Relaxed structures from a DFT study of these cases:
- the H-N pair (interstitial H and interstitial N) in Ta (Im-3m); 108-site supercell
- interstitial H in Ta (Im-3m); 108-site supercell
- interstitial N in Ta (Im-3m); 108-site supercell

They can include metastable forms, forms that only their symmetry keeps from distorting, and reference structures, such as a clean host or a free molecule. Many lattices were held, and may come from another functional. Learned potentials proposed many of the starting structures, and made any amorphous part.

A supercell with interstitial H and interstitial N (1 H, 1 N and 108 Ta atoms), relaxed in r2SCAN:
110
Lattice="9.9241 -9.9241 0 9.9241 0 -9.9241 9.9241 0 9.9241" pbc="T T T"
Ta 18.193 -8.277 -8.27
Ta 14.886 -4.962 -8.272
Ta 11.617 -1.641 -8.258
Ta 19.867 -9.916 -6.61
Ta 13.249 -6.625 -6.612
Ta 16.523 -6.625 -6.612
Ta 19.83 -6.624 -6.61
Ta 9.961 -3.308 -6.603
Ta 13.252 -3.308 -6.595
Ta 16.521 -3.308 -6.595
Ta 14.886 -8.272 -4.963
Ta 18.188 -8.271 -4.965
Ta 21.509 -8.269 -4.965
Ta 11.585 -4.963 -4.957
Ta 18.187 -4.963 -4.957
Ta 11.585 -1.653 -4.957
Ta 8.284 -1.649 -4.957
Ta 14.886 -4.963 -4.936
Ta 14.886 -1.653 -4.936
Ta 13.247 -9.916 -3.312
Ta 16.525 -9.916 -3.312
Ta 19.834 -9.914 -3.315
Ta 13.236 -6.612 -3.305
Ta 16.536 -6.612 -3.305
Ta 19.862 -6.626 -3.315
Ta 9.9 -3.308 -3.314
Ta 13.212 -3.308 -3.303
Ta 16.56 -3.308 -3.303
Ta 13.236 -0.004 -3.305
Ta 16.536 -0.004 -3.305
Ta 11.578 -8.265 -1.654
Ta 18.195 -8.265 -1.654
Ta 21.502 -8.275 -1.654
Ta 24.81 -8.295 -1.659
Ta 14.886 -8.245 -1.659
Ta 8.234 -4.974 -1.665
Ta 11.505 -5.001 -1.696
Ta 18.268 -5.001 -1.696
Ta 21.538 -4.974 -1.665
Ta 4.962 -1.655 -1.652
Ta 8.234 -1.642 -1.665
Ta 11.505 -1.615 -1.696
Ta 18.268 -1.615 -1.696
Ta 14.886 -4.889 -1.582
Ta 14.886 -1.727 -1.582
Ta 9.956 -9.915 0.001
Ta 13.253 -9.902 0
Ta 16.519 -9.902 0
Ta 19.816 -9.915 0.001
Ta 23.128 -9.922 -0.008
Ta 26.493 -9.922 -0.008
Ta 9.892 -6.625 0.001
Ta 13.204 -6.618 -0.008
Ta 16.569 -6.618 -0.008
Ta 19.88 -6.625 0.001
Ta 23.177 -6.638 0
Ta 26.443 -6.638 0
Ta 3.315 -3.308 -0.001
Ta 6.61 -3.308 -0.001
Ta 9.857 -3.308 0.001
Ta 12.862 -3.308 -0.007
N 14.886 -3.308 0
Ta 16.91 -3.308 -0.007
Ta 19.915 -3.308 0.001
Ta 14.886 -4.933 1.545
Ta 14.886 -1.683 1.545
Ta 24.81 -8.302 1.65
Ta 14.886 -8.238 1.65
Ta 11.58 -8.263 1.654
Ta 18.193 -8.263 1.654
Ta 21.504 -8.277 1.654
Ta 8.231 -4.975 1.666
Ta 11.5 -5.002 1.692
Ta 18.272 -5.002 1.692
Ta 21.541 -4.975 1.666
Ta 4.962 -1.654 1.652
Ta 8.231 -1.641 1.666
Ta 11.5 -1.614 1.692
Ta 18.272 -1.614 1.692
H 14.886 -3.308 2.568
Ta 13.249 -9.915 3.312
Ta 16.523 -9.915 3.312
Ta 19.83 -9.916 3.314
Ta 13.235 -6.614 3.304
Ta 16.537 -6.614 3.304
Ta 19.867 -6.624 3.314
Ta 9.887 -3.308 3.322
Ta 13.135 -3.308 3.34
Ta 16.637 -3.308 3.34
Ta 13.235 -0.002 3.304
Ta 16.537 -0.002 3.304
Ta 14.886 -8.268 4.962
Ta 18.188 -8.269 4.959
Ta 21.509 -8.271 4.959
Ta 11.564 -4.967 4.967
Ta 14.886 -4.972 4.955
Ta 18.208 -4.967 4.967
Ta 8.263 -1.653 4.967
Ta 11.564 -1.649 4.967
Ta 14.886 -1.644 4.955
Ta 19.862 -9.914 6.609
Ta 13.247 -6.624 6.613
Ta 16.525 -6.624 6.613
Ta 19.834 -6.626 6.609
Ta 9.949 -3.308 6.61
Ta 13.251 -3.308 6.596
Ta 16.521 -3.308 6.596
Ta 18.195 -8.275 8.27
Ta 14.886 -4.961 8.272
Ta 11.614 -1.642 8.259

A supercell with interstitial H and interstitial N (1 H, 1 N and 108 Ta atoms), relaxed in r2SCAN:
110
Lattice="9.9241 -9.9241 0 9.9241 0 -9.9241 9.9241 0 9.9241" pbc="T T T"
Ta 19.84 -9.917 -9.905
Ta 16.548 -6.621 -9.905
Ta 13.232 -3.308 -9.853
Ta 18.195 -8.269 -8.263
Ta 14.898 -4.976 -8.232
Ta 11.566 -1.642 -8.232
Ta 19.842 -9.916 -6.603
Ta 13.232 -6.64 -6.594
Ta 16.546 -6.622 -6.6
Ta 9.9 -3.308 -6.592
Ta 13.231 -3.308 -6.608
Ta 6.612 -0.001 -6.613
Ta 14.887 -8.301 -4.963
Ta 18.193 -8.27 -4.962
Ta 21.502 -8.239 -4.962
Ta 11.58 -4.962 -4.964
Ta 14.884 -4.961 -4.961
Ta 18.221 -4.964 -4.962
Ta 11.58 -1.654 -4.964
Ta 14.884 -1.655 -4.961
Ta 8.256 -1.647 -4.949
Ta 19.843 -9.915 -3.322
Ta 23.157 -9.9 -3.331
Ta 13.233 -6.64 -3.331
Ta 16.545 -6.623 -3.325
Ta 19.854 -6.611 -3.312
Ta 23.158 -6.61 -3.283
Ta 6.616 -3.308 -3.279
Ta 9.906 -3.308 -3.324
Ta 13.23 -3.308 -3.313
Ta 16.564 -3.308 -3.332
Ta 19.856 -3.308 -3.284
Ta 3.31 -0.006 -3.283
Ta 6.609 -0.005 -3.309
Ta 11.576 -8.28 -1.659
Ta 14.886 -8.283 -1.662
Ta 18.195 -8.271 -1.661
Ta 21.5 -8.26 -1.659
Ta 24.81 -8.257 -1.662
Ta 8.263 -4.961 -1.653
Ta 11.561 -4.974 -1.693
Ta 14.9 -4.976 -1.694
Ta 18.203 -4.962 -1.661
Ta 8.263 -1.655 -1.653
Ta 18.203 -1.654 -1.661
Ta 11.561 -1.642 -1.693
Ta 14.9 -1.64 -1.694
Ta 21.461 -5.004 -1.577
Ta 5.003 -1.615 -1.578
Ta 13.215 -3.308 -0.095
Ta 16.565 -3.308 -0.06
Ta 13.232 -9.916 0.035
Ta 16.548 -9.919 0.019
Ta 19.84 -9.916 -0.014
Ta 23.148 -9.9 -0.043
Ta 26.476 -9.903 -0.026
Ta 9.916 -6.624 -0.014
Ta 13.224 -6.64 -0.043
Ta 16.552 -6.637 -0.026
Ta 19.84 -6.623 0.019
Ta 23.156 -6.624 0.035
Ta 6.627 -3.308 0.035
Ta 9.913 -3.308 -0.031
Ta 19.835 -3.308 0.033
Ta 14.914 -5.056 1.551
Ta 11.533 -5.001 1.582
Ta 11.533 -1.616 1.582
Ta 14.914 -1.56 1.551
Ta 11.576 -8.266 1.657
Ta 14.885 -8.267 1.654
Ta 18.195 -8.271 1.661
Ta 21.5 -8.275 1.657
Ta 24.81 -8.273 1.654
Ta 8.276 -4.961 1.658
Ta 18.191 -4.961 1.653
Ta 21.49 -4.974 1.692
Ta 8.276 -1.655 1.658
Ta 18.191 -1.655 1.653
Ta 4.974 -1.64 1.693
H 15.009 -3.308 2.284
Ta 13.208 -3.308 2.959
Ta 13.232 -9.9 3.331
Ta 16.546 -9.918 3.324
Ta 9.929 -6.611 3.311
Ta 13.232 -6.615 3.282
Ta 16.536 -6.615 3.311
Ta 19.842 -6.624 3.321
Ta 6.639 -3.308 3.332
Ta 9.926 -3.308 3.287
Ta 16.591 -3.308 3.33
Ta 9.929 -0.005 3.311
Ta 13.232 -0.001 3.282
Ta 18.193 -8.27 4.962
Ta 21.502 -8.301 4.962
Ta 14.887 -8.239 4.961
Ta 18.18 -4.969 4.975
Ta 11.652 -4.885 4.963
Ta 14.806 -4.889 4.976
N 13.235 -3.308 4.975
Ta 8.297 -1.652 4.962
Ta 11.652 -1.731 4.963
Ta 14.806 -1.727 4.976
Ta 16.545 -9.917 6.599
Ta 16.533 -6.611 6.615
Ta 19.843 -6.625 6.602
Ta 9.93 -0.005 6.612
Ta 13.229 -3.308 6.993
Ta 18.195 -8.269 8.263
Ta 14.927 -5.001 8.346
Ta 11.537 -1.612 8.347

A supercell with interstitial H and interstitial N (1 H, 1 N and 108 Ta atoms), relaxed in r2SCAN:
110
Lattice="9.9241 -9.9241 0 9.9241 0 -9.9241 9.9241 0 9.9241" pbc="T T T"
Ta 13.232 -3.308 -9.921
Ta 9.923 -0.003 -9.916
Ta 18.194 -8.24 -8.28
Ta 14.881 -4.949 -8.276
Ta 11.573 -1.658 -8.264
Ta 19.888 -9.854 -6.658
Ta 16.527 -6.582 -6.629
Ta 13.204 -3.308 -6.617
Ta 13.227 -0.002 -6.616
Ta 9.854 -3.308 -6.532
Ta 14.875 -8.241 -4.963
Ta 18.194 -8.205 -4.962
Ta 21.513 -8.238 -4.963
Ta 11.574 -4.987 -4.963
Ta 18.193 -4.959 -4.965
Ta 14.865 -4.941 -4.963
Ta 14.865 -1.675 -4.963
Ta 11.574 -1.629 -4.963
Ta 8.276 -1.282 -4.957
N 8.283 -3.308 -4.946
Ta 6.697 -3.308 -3.377
Ta 9.848 -3.308 -3.383
Ta 16.501 -9.852 -3.265
Ta 19.89 -9.851 -3.267
Ta 9.966 -6.689 -3.267
Ta 13.226 -6.614 -3.312
Ta 16.529 -6.58 -3.299
Ta 19.86 -6.582 -3.294
Ta 13.204 -3.308 -3.312
Ta 16.543 -3.308 -3.312
Ta 19.843 -3.308 -3.307
Ta 3.314 0.001 -3.305
Ta 13.226 -0.002 -3.312
Ta 16.529 -0.036 -3.299
Ta 14.879 -8.257 -1.651
Ta 24.803 -8.283 -1.651
Ta 8.272 -4.986 -1.657
Ta 11.573 -4.959 -1.66
Ta 14.878 -4.95 -1.655
Ta 4.967 -1.657 -1.654
Ta 11.573 -1.657 -1.66
Ta 14.878 -1.666 -1.655
Ta 8.272 -1.63 -1.657
Ta 11.584 -8.287 -1.647
Ta 21.508 -8.253 -1.647
Ta 18.197 -8.238 -1.644
Ta 18.197 -4.941 -1.635
Ta 21.51 -4.947 -1.644
Ta 18.197 -1.676 -1.635
Ta 23.152 -9.921 -0.009
Ta 26.468 -9.919 -0.003
Ta 6.618 -6.614 -0.004
Ta 9.924 -6.613 -0.005
Ta 13.228 -6.619 -0.009
Ta 16.544 -6.621 -0.003
Ta 19.847 -6.613 0.008
Ta 23.156 -6.611 0.003
Ta 6.617 -3.308 -0.026
Ta 9.925 -3.308 -0.028
Ta 13.223 -3.308 -0.021
Ta 16.551 -3.308 0
Ta 19.846 -3.308 0.029
Ta 3.308 -0.005 0.003
Ta 6.618 -0.002 -0.003
Ta 9.924 -0.003 -0.005
Ta 11.584 -8.254 1.647
Ta 14.879 -8.287 1.645
Ta 18.194 -8.3 1.644
Ta 21.508 -8.286 1.647
Ta 24.803 -8.254 1.645
Ta 14.89 -5.012 1.623
Ta 8.271 -4.94 1.633
Ta 11.579 -4.946 1.647
Ta 4.957 -1.667 1.648
Ta 8.271 -1.676 1.633
Ta 11.579 -1.67 1.647
Ta 14.89 -1.604 1.623
Ta 18.195 -4.981 1.661
Ta 21.497 -4.958 1.66
Ta 18.195 -1.635 1.661
H 14.956 -3.308 2.519
Ta 26.422 -9.855 3.268
Ta 16.498 -6.685 3.268
Ta 19.888 -6.687 3.266
Ta 9.936 -6.584 3.295
Ta 13.239 -6.615 3.309
Ta 23.151 -6.614 3.308
Ta 6.618 -3.308 3.309
Ta 9.923 -3.308 3.314
Ta 13.208 -3.308 3.337
Ta 6.603 -0.034 3.295
Ta 9.936 -0.033 3.295
Ta 13.239 -0.001 3.309
Ta 16.653 -3.308 3.417
Ta 14.875 -8.299 4.961
Ta 18.194 -8.335 4.962
Ta 21.513 -8.302 4.961
Ta 18.2 -5.334 4.967
Ta 14.89 -4.994 4.988
Ta 11.591 -4.945 4.97
Ta 8.269 -1.657 4.959
Ta 11.591 -1.671 4.97
Ta 14.89 -1.622 4.988
Ta 13.238 -6.617 6.619
Ta 13.258 -3.308 6.622
Ta 9.936 -0.034 6.63
Ta 16.501 -6.688 6.659
Ta 18.197 -8.302 8.28
Ta 14.891 -4.959 8.27
Ta 11.586 -1.669 8.28

A supercell with interstitial H and interstitial N (1 H, 1 N and 108 Ta atoms), relaxed in r2SCAN:
110
Lattice="9.9241 -9.9241 0 9.9241 0 -9.9241 9.9241 0 9.9241" pbc="T T T"
Ta 16.539 -6.622 -9.919
Ta 13.224 -3.32 -9.893
Ta 18.189 -8.276 -8.265
Ta 11.566 -1.65 -8.257
Ta 14.886 -4.986 -8.245
Ta 19.819 -9.92 -6.615
Ta 16.54 -6.644 -6.615
Ta 19.847 -6.616 -6.615
Ta 13.233 -3.306 -6.619
Ta 18.189 -8.273 -4.961
Ta 21.498 -8.264 -4.977
Ta 11.577 -4.967 -4.975
Ta 14.885 -4.985 -4.985
Ta 18.2 -4.971 -4.977
Ta 11.56 -1.656 -4.981
Ta 14.886 -1.655 -4.967
Ta 14.883 -8.276 -4.939
Ta 8.263 -1.604 -4.908
Ta 19.848 -9.915 -3.301
Ta 23.144 -9.912 -3.345
Ta 9.93 -6.628 -3.304
Ta 13.231 -6.621 -3.311
Ta 16.538 -6.622 -3.312
Ta 19.85 -6.616 -3.316
Ta 9.928 -3.307 -3.289
Ta 13.219 -3.321 -3.343
Ta 16.553 -3.321 -3.346
Ta 13.193 -9.885 -3.239
Ta 16.574 -9.877 -3.229
Ta 6.648 -3.346 -3.214
Ta 21.496 -8.262 -1.671
Ta 24.808 -8.259 -1.685
Ta 11.572 -4.968 -1.667
Ta 14.888 -4.974 -1.687
Ta 18.201 -4.969 -1.673
Ta 11.57 -1.655 -1.683
Ta 14.887 -1.653 -1.723
Ta 18.205 -1.655 -1.689
Ta 11.572 -8.265 -1.637
Ta 14.883 -8.26 -1.621
Ta 18.202 -8.261 -1.635
Ta 8.278 -4.971 -1.633
Ta 21.495 -4.969 -1.641
Ta 4.96 -1.654 -1.586
Ta 8.281 -1.652 -1.617
Ta 23.113 -9.878 -0.074
Ta 26.504 -9.883 -0.074
Ta 13.189 -3.351 -0.075
Ta 16.578 -3.347 -0.076
Ta 13.22 -9.908 0.036
Ta 16.552 -9.912 0.039
Ta 29.765 -9.922 0
Ta 9.923 -6.616 0.008
Ta 13.232 -6.613 0.002
Ta 16.541 -6.613 -0.001
Ta 19.847 -6.618 0.003
Ta 23.158 -6.623 0.001
Ta 6.628 -3.321 0.041
Ta 9.93 -3.308 0.006
Ta 19.845 -3.308 -0.002
Ta 9.931 -0.001 0.004
Ta 14.874 -1.647 1.275
Ta 24.81 -8.276 1.631
Ta 14.878 -4.958 1.623
Ta 18.192 -4.97 1.629
Ta 11.583 -1.652 1.631
Ta 18.19 -1.644 1.612
Ta 11.57 -8.264 1.671
Ta 18.201 -8.263 1.669
Ta 21.504 -8.273 1.659
Ta 14.886 -8.247 1.676
Ta 8.276 -4.969 1.67
Ta 11.582 -4.959 1.66
Ta 21.508 -4.972 1.66
Ta 4.962 -1.653 1.661
Ta 8.293 -1.653 1.677
Ta 19.875 -9.923 3.308
Ta 13.234 -6.589 3.31
Ta 16.543 -6.591 3.305
Ta 19.845 -6.617 3.308
Ta 23.155 -6.646 3.309
Ta 6.614 -3.307 3.308
Ta 9.953 -3.309 3.308
Ta 19.875 -3.31 3.277
Ta 13.3 -3.227 3.304
Ta 16.418 -3.219 3.271
N 14.881 -1.648 3.303
Ta 13.311 -0.079 3.309
Ta 16.461 -0.078 3.309
Ta 3.31 -0.001 3.31
Ta 6.614 -0.001 3.308
H 18.135 -3.311 4.109
Ta 18.2 -8.265 4.949
Ta 14.885 -8.247 4.94
Ta 8.292 -1.652 4.94
Ta 21.507 -8.275 4.958
Ta 11.584 -4.956 4.957
Ta 18.191 -5.014 4.998
Ta 14.887 -4.95 4.983
Ta 11.583 -1.653 4.985
Ta 14.885 -1.658 5.331
Ta 16.551 -9.912 6.577
Ta 13.234 -6.608 6.612
Ta 16.536 -6.62 6.622
Ta 9.93 -3.308 6.611
Ta 9.93 -0.001 6.611
Ta 13.192 -3.349 6.687
Ta 18.201 -8.267 8.258
Ta 14.885 -4.972 8.304
Ta 11.566 -1.654 8.299

A supercell with interstitial H and interstitial N (1 H, 1 N and 108 Ta atoms), relaxed in r2SCAN:
110
Lattice="9.9241 -9.9241 0 9.9241 0 -9.9241 9.9241 0 9.9241" pbc="T T T"
Ta 18.219 -8.248 -8.268
Ta 14.886 -4.971 -8.271
Ta 11.57 -1.687 -8.271
Ta 16.552 -9.884 -6.601
Ta 19.858 -9.921 -6.617
Ta 13.234 -6.616 -6.618
Ta 16.538 -6.616 -6.618
Ta 9.926 -3.312 -6.615
Ta 13.219 -3.346 -6.604
Ta 16.554 -3.346 -6.604
Ta 13.194 -0.075 -6.576
Ta 18.2 -8.257 -4.958
Ta 21.508 -8.267 -4.97
Ta 11.575 -4.979 -4.956
Ta 18.197 -4.979 -4.956
Ta 11.574 -1.671 -4.955
Ta 14.886 -1.687 -4.95
Ta 14.886 -8.25 -4.939
Ta 14.886 -4.985 -4.939
Ta 8.293 -1.634 -4.946
Ta 13.233 -9.919 -3.3
Ta 16.539 -9.919 -3.3
Ta 19.849 -9.918 -3.308
Ta 23.156 -9.922 -3.318
Ta 9.928 -6.62 -3.306
Ta 13.233 -6.617 -3.279
Ta 16.539 -6.617 -3.279
Ta 19.845 -6.62 -3.306
Ta 9.931 -3.315 -3.302
Ta 13.235 -3.312 -3.302
Ta 16.538 -3.312 -3.302
Ta 19.841 -3.315 -3.302
Ta 21.491 -8.253 -1.663
Ta 24.81 -8.243 -1.684
Ta 8.277 -4.977 -1.661
Ta 21.495 -4.977 -1.661
Ta 4.962 -1.687 -1.666
Ta 8.276 -1.672 -1.661
Ta 11.568 -1.641 -1.662
Ta 14.886 -1.616 -1.665
Ta 18.204 -1.641 -1.662
Ta 11.583 -8.266 -1.648
Ta 14.886 -8.293 -1.647
Ta 18.189 -8.266 -1.648
Ta 11.585 -4.964 -1.647
Ta 18.187 -4.964 -1.647
Ta 14.886 -4.936 -1.647
Ta 9.934 -9.921 0
Ta 19.838 -9.921 0
Ta 23.134 -9.871 -0.027
Ta 26.486 -9.871 -0.027
Ta 6.615 -6.615 0.001
Ta 9.955 -6.616 0.001
Ta 19.818 -6.616 0.001
Ta 23.157 -6.615 0.001
Ta 6.628 -3.346 -0.014
Ta 9.929 -3.311 0.002
Ta 19.843 -3.311 0.002
Ta 23.145 -3.346 -0.014
Ta 13.189 -3.234 -0.047
Ta 16.583 -3.234 -0.047
Ta 3.267 -0.076 -0.041
Ta 6.657 -0.076 -0.041
Ta 13.308 -6.616 0.076
Ta 16.464 -6.616 0.076
N 14.886 -6.627 1.648
Ta 14.886 -4.618 1.646
Ta 14.886 -1.511 1.596
Ta 14.886 -8.645 1.653
Ta 11.585 -8.294 1.655
Ta 18.187 -8.294 1.655
Ta 24.81 -8.264 1.651
Ta 21.477 -8.248 1.656
Ta 8.292 -4.985 1.653
Ta 21.481 -4.985 1.653
Ta 11.579 -4.938 1.655
Ta 18.193 -4.938 1.655
Ta 4.962 -1.724 1.652
Ta 8.278 -1.687 1.653
Ta 11.558 -1.618 1.651
Ta 18.214 -1.618 1.651
H 14.886 -3.026 2.736
Ta 13.309 -6.616 3.229
Ta 16.463 -6.616 3.229
Ta 19.839 -9.921 3.307
Ta 23.144 -9.884 3.323
Ta 9.949 -6.621 3.307
Ta 19.823 -6.621 3.307
Ta 9.922 -3.312 3.309
Ta 6.654 -0.075 3.348
Ta 13.122 -3.25 3.373
Ta 16.65 -3.25 3.373
Ta 14.886 -8.293 4.955
Ta 18.188 -8.267 4.954
Ta 21.496 -8.257 4.967
Ta 11.567 -4.975 4.968
Ta 14.886 -4.952 4.97
Ta 18.205 -4.975 4.968
Ta 8.274 -1.671 4.969
Ta 11.555 -1.634 4.979
Ta 14.886 -1.609 4.995
Ta 16.54 -9.922 6.606
Ta 19.847 -9.918 6.616
Ta 13.233 -6.62 6.59
Ta 16.539 -6.62 6.59
Ta 13.232 -3.311 6.61
Ta 16.541 -3.311 6.61
Ta 14.886 -4.984 8.244
Ta 18.205 -8.253 8.261
Ta 11.572 -1.672 8.263
